Relaxed structures: Rb2PdO2

In Rb2PdO2, one Rb atom in 12 (4-fold site) was replaced by K, Cs or Ba. All runs used one cell of 30 atoms, in which the atoms and the lattice relaxed.

K substituting for Rb (4-fold site) in Rb2PdO2 (Cmc21), 1 in 12, relaxed in HSE06:
30
Lattice="4.7654 -5.7027 0.0014 -4.7654 -5.7027 0.0014 0 0.0026 -10.0955" pbc="T T T"
Rb -0.023 -10.237 -10.089
Rb -1.566 -4.535 -10.09
Rb -3.177 -7.423 -8.298
Rb 0.005 -7.374 -8.294
Rb 3.172 -7.374 -8.294
O -1.594 -5.292 -7.45
O 1.588 -5.229 -7.541
O 0.005 -10.995 -7.449
Pd -3.177 -4.305 -6.588
Pd -0.001 -4.294 -6.614
Pd 3.178 -4.294 -6.614
O -0.002 -9.062 -5.671
O -1.586 -3.359 -5.672
O 1.588 -3.341 -5.708
Rb -1.591 -6.873 -5.059
Rb 0.002 -1.17 -5.061
Rb 1.588 -6.866 -5.045
Rb -3.177 -4.025 -3.219
Rb -0.002 -4.009 -3.236
Rb 3.179 -4.009 -3.236
O -1.584 -6.121 -2.394
O -0.004 -0.418 -2.395
O 1.588 -6.082 -2.344
Pd -3.177 -7.116 -1.549
Pd 0.001 -7.105 -1.528
Pd 3.176 -7.105 -1.528
O -1.598 -8.094 -0.654
O 0.01 -2.391 -0.656
O 1.588 -8.067 -0.629
K 1.588 -4.48 -0.063

K substituting for Rb (4-fold site) in Rb2PdO2 (Cmc21), 1 in 12, relaxed in PBEsol:
30
Lattice="4.7791 -5.5692 0.0012 -4.7791 -5.5692 0.0012 0 0.0021 -10.0346" pbc="T T T"
Rb -3.186 -7.261 -8.243
Rb 0.005 -7.217 -8.235
Rb 3.181 -7.217 -8.235
O 1.593 -5.1 -7.511
O 0.006 -10.732 -7.422
O -1.599 -5.163 -7.424
Pd -0.001 -4.192 -6.574
Pd 3.187 -4.192 -6.574
Pd -3.186 -4.202 -6.549
O 1.593 -3.271 -5.653
O -0.002 -8.859 -5.615
O -1.591 -3.29 -5.616
Rb -1.595 -6.697 -5.04
Rb 1.593 -6.685 -5.028
Rb 0.002 -1.128 -5.041
Rb -3.186 -3.917 -3.196
Rb -0.003 -3.902 -3.21
Rb 3.189 -3.902 -3.21
O -1.588 -5.984 -2.398
O -0.005 -0.414 -2.399
O 1.593 -5.943 -2.348
Pd -3.186 -6.951 -1.541
Pd 0.001 -6.941 -1.519
Pd 3.185 -6.941 -1.519
O -1.604 -7.898 -0.629
O 1.593 -7.869 -0.602
O 0.011 -2.329 -0.63
K 1.593 -4.396 -0.071
Rb -0.019 -10.014 -0.008
Rb -1.574 -4.445 -0.009

K substituting for Rb (4-fold site) in Rb2PdO2 (Cmc21), 1 in 12, relaxed in r2SCAN:
30
Lattice="4.7985 -5.6163 0.0025 -4.7985 -5.6163 0.0025 0 0.0044 -10.1242" pbc="T T T"
Rb -3.199 -7.341 -8.317
Rb 0.005 -7.292 -8.309
Rb 3.194 -7.292 -8.309
O 1.599 -5.135 -7.591
O 0.006 -10.819 -7.493
O -1.606 -5.203 -7.495
Pd -3.199 -4.234 -6.606
Pd -0.002 -4.223 -6.632
Pd 3.201 -4.223 -6.632
O -0.003 -8.933 -5.652
O -1.597 -3.317 -5.654
O 1.599 -3.3 -5.69
Rb -1.602 -6.736 -5.085
Rb 1.599 -6.723 -5.072
Rb 0.002 -1.12 -5.088
Rb -3.199 -3.933 -3.223
Rb -0.003 -3.916 -3.239
Rb 3.202 -3.916 -3.239
O -1.595 -6.037 -2.424
O 1.599 -5.993 -2.373
O -0.005 -0.421 -2.427
Pd -3.199 -7.013 -1.552
Pd 0.001 -7 -1.53
Pd 3.198 -7.001 -1.53
O -1.61 -7.966 -0.622
O 1.599 -7.936 -0.596
O 0.011 -2.349 -0.625
K 1.599 -4.445 -0.078
Rb -0.022 -10.117 -0.006
Rb -1.577 -4.5 -0.008

Cs substituting for Rb (4-fold site) in Rb2PdO2 (Cmc21), 1 in 12, relaxed in HSE06:
30
Lattice="4.7856 -5.7508 -0.0033 -4.7856 -5.7508 -0.0033 0 -0.0061 -10.1783" pbc="T T T"
Cs 1.595 -4.596 -10.139
Rb -0.006 -7.464 -8.355
Rb 3.196 -7.464 -8.355
Rb -3.19 -7.399 -8.341
O -0.006 -11.083 -7.517
O -1.589 -5.332 -7.514
O 1.595 -5.389 -7.426
Pd -3.19 -4.346 -6.659
Pd 0.001 -4.357 -6.632
Pd 3.189 -4.357 -6.632
O 0.002 -9.136 -5.762
O -1.597 -3.385 -5.758
O 1.595 -3.399 -5.723
Rb -1.592 -6.955 -5.101
Rb 1.595 -6.972 -5.113
Rb -0.003 -1.205 -5.098
Rb -3.19 -4.052 -3.292
Rb 0.003 -4.072 -3.277
Rb 3.187 -4.072 -3.277
O 1.595 -6.207 -2.488
O -1.6 -6.163 -2.438
O 0.005 -0.412 -2.435
Pd -0.001 -7.155 -1.589
Pd 3.192 -7.155 -1.589
Pd -3.19 -7.142 -1.565
O 1.595 -8.107 -0.676
O -1.584 -8.069 -0.643
O -0.011 -2.319 -0.639
Rb 0.035 -10.296 -0.039
Rb -1.63 -4.546 -0.036

Cs substituting for Rb (4-fold site) in Rb2PdO2 (Cmc21), 1 in 12, relaxed in PBEsol:
30
Lattice="4.7976 -5.6108 -0.0033 -4.7976 -5.6108 -0.0033 0 -0.0059 -10.1164" pbc="T T T"
Cs 1.599 -4.497 -10.098
Rb -0.006 -7.294 -8.299
Rb 3.204 -7.294 -8.299
Rb -3.198 -7.24 -8.277
O -0.007 -10.806 -7.489
O -1.592 -5.195 -7.486
O 1.599 -5.249 -7.405
Pd -3.198 -4.238 -6.618
Pd 0.002 -4.247 -6.594
Pd 3.197 -4.247 -6.594
O 0.001 -8.919 -5.705
O -1.601 -3.309 -5.701
O 1.599 -3.323 -5.667
Rb -1.596 -6.768 -5.081
Rb 1.599 -6.788 -5.097
Rb -0.003 -1.157 -5.078
Rb -3.198 -3.935 -3.258
Rb 0.003 -3.958 -3.248
Rb 3.195 -3.958 -3.248
O 1.599 -6.068 -2.496
O -1.606 -6.02 -2.439
O 0.007 -0.41 -2.436
Pd -3.198 -6.973 -1.554
Pd -0.001 -6.984 -1.58
Pd 3.2 -6.984 -1.58
O 1.599 -7.905 -0.653
O -1.586 -7.864 -0.615
O -0.013 -2.253 -0.612
Rb 0.032 -10.067 -0.045
Rb -1.631 -4.456 -0.042

Cs substituting for Rb (4-fold site) in Rb2PdO2 (Cmc21), 1 in 12, relaxed in r2SCAN:
30
Lattice="4.8193 -5.6698 -0.0038 -4.8193 -5.6698 -0.0038 0 -0.0068 -10.203" pbc="T T T"
Cs 1.606 -4.565 -10.174
Rb -0.006 -7.392 -8.37
Rb 3.219 -7.392 -8.37
Rb -3.213 -7.323 -8.353
O -0.009 -10.918 -7.562
O -1.598 -5.248 -7.558
O 1.606 -5.311 -7.463
Pd -3.213 -4.281 -6.677
Pd 0.002 -4.291 -6.649
Pd 3.21 -4.291 -6.649
O 0.002 -9.014 -5.746
O 1.606 -3.357 -5.705
O -1.608 -3.344 -5.742
Rb -1.603 -6.825 -5.128
Rb 1.606 -6.848 -5.139
Rb -0.003 -1.155 -5.124
Rb -3.213 -3.963 -3.292
Rb 0.003 -3.983 -3.279
Rb 3.209 -3.983 -3.279
O -1.612 -6.083 -2.469
O 1.606 -6.133 -2.523
O 0.006 -0.414 -2.465
Pd -0.002 -7.06 -1.596
Pd 3.214 -7.06 -1.596
Pd -3.213 -7.045 -1.571
O 1.606 -7.988 -0.65
O -1.594 -7.942 -0.612
O -0.013 -2.273 -0.608
Rb 0.035 -10.185 -0.052
Rb -1.642 -4.515 -0.049

Ba substituting for Rb (4-fold site) in Rb2PdO2 (Cmc21), 1 in 12, spin-polarized, relaxed in HSE06:
30
Lattice="4.8738 -5.553 0.0179 -4.8738 -5.553 0.0179 0 0.0347 -10.2246" pbc="T T T"
Rb -0.012 -7.22 -8.355
Rb 3.261 -7.22 -8.355
Rb -3.249 -7.123 -8.343
O 1.625 -5.006 -7.691
O 0.002 -10.601 -7.573
O -1.627 -5.048 -7.591
Pd -3.249 -4.14 -6.673
Pd -0.003 -4.135 -6.708
Pd 3.253 -4.135 -6.708
O 1.625 -3.261 -5.761
O -0.007 -8.821 -5.701
O -1.618 -3.268 -5.719
Rb -1.635 -6.625 -5.109
Rb 1.625 -6.615 -5.055
Rb 0.01 -1.072 -5.127
Rb -0.039 -3.881 -3.303
Rb 3.288 -3.881 -3.303
Rb -3.249 -3.847 -3.212
O 0.102 -0.454 -2.463
O -1.727 -6.007 -2.445
O 1.625 -5.854 -2.302
Pd -3.249 -7.016 -1.545
Pd -0.064 -6.908 -1.486
Pd 3.313 -6.908 -1.486
O -1.723 -8.041 -0.593
O 0.099 -2.488 -0.611
O 1.625 -7.703 -0.467
Ba 1.625 -4.475 -0.082
Rb -1.699 -4.431 -0.055
Rb 0.074 -9.984 -0.037

Ba substituting for Rb (4-fold site) in Rb2PdO2 (Cmc21), 1 in 12, spin-polarized, relaxed in PBEsol:
30
Lattice="4.8855 -5.4128 0.0096 -4.8855 -5.4128 0.0096 0 0.0185 -10.1667" pbc="T T T"
Rb -0.014 -7.063 -8.297
Rb 3.271 -7.063 -8.297
Rb -3.257 -6.968 -8.275
O 1.628 -4.884 -7.669
O 0.004 -10.338 -7.563
O -1.633 -4.926 -7.572
Pd -0.004 -4.04 -6.674
Pd 3.261 -4.04 -6.674
Pd -3.257 -4.044 -6.638
O -0.004 -8.623 -5.651
O -1.624 -3.211 -5.66
O 1.628 -3.2 -5.707
Rb -1.637 -6.453 -5.115
Rb 1.628 -6.428 -5.073
Rb 0.009 -1.04 -5.125
Rb -0.038 -3.781 -3.29
Rb 3.295 -3.781 -3.29
Rb -3.257 -3.75 -3.223
O -1.708 -5.883 -2.454
O 0.079 -0.471 -2.464
O 1.628 -5.725 -2.32
Pd -3.257 -6.844 -1.546
Pd -0.047 -6.734 -1.488
Pd 3.304 -6.734 -1.488
O -1.695 -7.808 -0.599
O 0.066 -2.395 -0.608
O 1.628 -7.483 -0.448
Rb 0.077 -9.75 -0.054
Ba 1.628 -4.362 -0.075
Rb -1.705 -4.337 -0.064

Ba substituting for Rb (4-fold site) in Rb2PdO2 (Cmc21), 1 in 12, spin-polarized, relaxed in r2SCAN:
30
Lattice="4.9082 -5.4625 0.0174 -4.9082 -5.4625 0.0174 0 0.0331 -10.2708" pbc="T T T"
Rb -0.017 -7.133 -8.381
Rb 3.289 -7.133 -8.381
Rb -3.272 -7.032 -8.37
O -1.637 -4.95 -7.652
O 1.636 -4.925 -7.732
O 0.001 -10.413 -7.634
Pd -3.272 -4.067 -6.703
Pd -0.003 -4.067 -6.731
Pd 3.275 -4.067 -6.731
O -0.006 -8.691 -5.694
O -1.63 -3.228 -5.712
O 1.636 -3.226 -5.746
Rb -1.646 -6.488 -5.152
Rb 0.01 -1.025 -5.17
Rb 1.636 -6.468 -5.107
Rb -0.037 -3.794 -3.312
Rb 3.309 -3.794 -3.312
Rb -3.272 -3.752 -3.237
O -1.732 -5.929 -2.484
O 0.096 -0.467 -2.501
O 1.636 -5.779 -2.355
Pd -3.272 -6.905 -1.551
Pd -0.058 -6.799 -1.499
Pd 3.33 -6.799 -1.499
O -1.723 -7.888 -0.568
O 0.087 -2.426 -0.585
O 1.636 -7.551 -0.433
Rb 0.079 -9.849 -0.053
Rb -1.715 -4.386 -0.07
Ba 1.636 -4.44 -0.077
